Relaxed surfaces of CdBiSbO6 (P312)

Miller indices refer to the conventional cell with roughly a = 5.4 Å, c = 4.8 Å. A slab's termination, or an adsorbate's site, needn't be the most stable one. Unless it was free, the lattice is the bulk crystal's, which may come from another functional.

A (0001) slab (6 Bi, 6 Cd, 36 O and 6 Sb atoms), relaxed in r2SCAN+rVV10:
54
Lattice="5.3924 0 0 0 9.3399 0 0 0 28.7105" pbc="T T F"
Cd 0.025 9.337 8.105
O 2.117 0.041 8.38
O 4.291 1.755 8.383
O 1.699 2.814 8.407
O 4.404 7.518 8.431
O 4.682 4.758 8.497
O 1.591 6.451 8.46
Bi 0.014 3.164 9.533
Sb 2.682 1.585 9.559
Sb 0.007 6.2 9.592
Bi 2.678 7.731 9.618
O 3.505 0.071 10.594
O 0.971 1.556 10.604
O 3.62 2.933 10.671
O 0.793 4.746 10.724
O 3.749 6.328 10.733
O 0.84 7.714 10.659
Cd 5.376 0.02 12.022
Cd 2.715 4.649 11.961
O 1.961 0.069 13.247
O 1.774 2.934 13.236
O 1.667 6.328 13.25
O 4.349 1.659 13.251
O 4.641 4.743 13.253
O 4.482 7.629 13.266
Bi 0 3.115 14.348
Sb 2.692 1.558 14.36
Sb 0.005 6.228 14.35
Bi 2.696 7.785 14.363
O 3.607 2.959 15.444
O 3.448 0.073 15.458
O 1.029 1.658 15.461
O 0.735 4.739 15.464
O 3.739 6.329 15.46
O 0.922 7.604 15.474
Cd 2.713 4.69 16.688
Cd 5.373 9.319 16.75
O 1.903 0.076 17.987
O 4.34 1.659 17.977
O 4.469 7.603 18.04
O 1.856 3.044 18.052
O 4.583 4.741 18.116
O 1.725 6.226 18.106
Sb 2.689 1.53 19.119
Bi 0.018 3.061 19.093
Sb 0.015 6.255 19.151
Bi 2.682 7.834 19.177
O 3.407 0.089 20.214
O 1.105 1.781 20.25
O 3.685 2.848 20.279
O 0.58 4.711 20.331
O 3.797 6.425 20.328
O 0.997 7.484 20.303
Cd 2.671 4.667 20.605

A (0001) slab (10 Bi, 10 Cd, 60 O and 10 Sb atoms), relaxed in r2SCAN+rVV10 with the first 32 atoms held:
90
Lattice="5.3924 0 0 0 9.3399 0 0 0 38.2108" pbc="T T F"
O 3.446 0.069 15.457
O 1.033 1.651 15.457
O 3.609 2.95 15.457
O 0.75 4.739 15.457
O 3.73 6.321 15.457
O 0.913 7.619 15.457
Cd 0 0 16.73
Cd 2.696 4.67 16.73
O 1.947 0.069 18.004
O 4.359 1.651 18.004
O 1.783 2.95 18.004
O 4.643 4.739 18.004
O 1.663 6.321 18.004
O 4.479 7.619 18.004
Sb 2.696 1.557 19.105
Bi 0 3.113 19.105
Sb 0 6.227 19.105
Bi 2.696 7.783 19.105
O 3.446 0.069 20.207
O 1.033 1.651 20.207
O 3.609 2.95 20.207
O 0.75 4.739 20.207
O 3.73 6.321 20.207
O 0.913 7.619 20.207
Cd 0 0 21.48
Cd 2.696 4.67 21.48
O 1.947 0.069 22.754
O 4.359 1.651 22.754
O 1.783 2.95 22.754
O 4.643 4.739 22.754
O 1.663 6.321 22.754
O 4.479 7.619 22.754
Cd 0.024 9.335 8.105
O 2.116 0.039 8.381
O 4.291 1.753 8.384
O 1.699 2.812 8.409
O 4.403 7.515 8.431
O 4.682 4.756 8.497
O 1.591 6.449 8.461
Bi 0.014 3.162 9.535
Sb 2.681 1.582 9.561
Sb 0.007 6.198 9.592
Bi 2.678 7.729 9.618
O 3.506 0.068 10.594
O 0.971 1.554 10.606
O 3.619 2.931 10.673
O 0.792 4.744 10.725
O 3.748 6.325 10.733
O 0.839 7.712 10.658
Cd 5.377 0.017 12.023
Cd 2.713 4.648 11.963
O 1.967 0.068 13.241
O 1.776 2.933 13.241
O 1.659 6.328 13.244
O 4.355 1.66 13.254
O 4.639 4.739 13.256
O 4.477 7.623 13.26
Sb 2.696 1.556 14.357
Bi 0.001 3.116 14.355
Sb 0 6.227 14.352
Bi 2.695 7.78 14.356
Sb 2.696 1.557 23.859
Bi 0.001 3.111 23.854
Sb 0 6.226 23.853
Bi 2.695 7.786 23.856
O 3.449 0.069 24.954
O 1.037 1.658 24.966
O 3.611 2.953 24.951
O 0.729 4.738 24.97
O 3.734 6.33 24.957
O 0.92 7.603 24.97
Cd 2.711 4.687 26.188
Cd 5.375 9.318 26.248
O 1.904 0.074 27.485
O 4.341 1.655 27.478
O 4.47 7.601 27.538
O 1.857 3.042 27.553
O 4.582 4.738 27.617
O 1.725 6.224 27.605
Sb 2.689 1.528 28.619
Bi 0.018 3.059 28.592
Sb 0.015 6.252 28.65
Bi 2.683 7.832 28.676
O 3.406 0.086 29.714
O 1.105 1.779 29.75
O 3.685 2.846 29.779
O 0.58 4.709 29.83
O 3.798 6.423 29.827
O 0.998 7.481 29.802
Cd 2.672 4.665 30.106
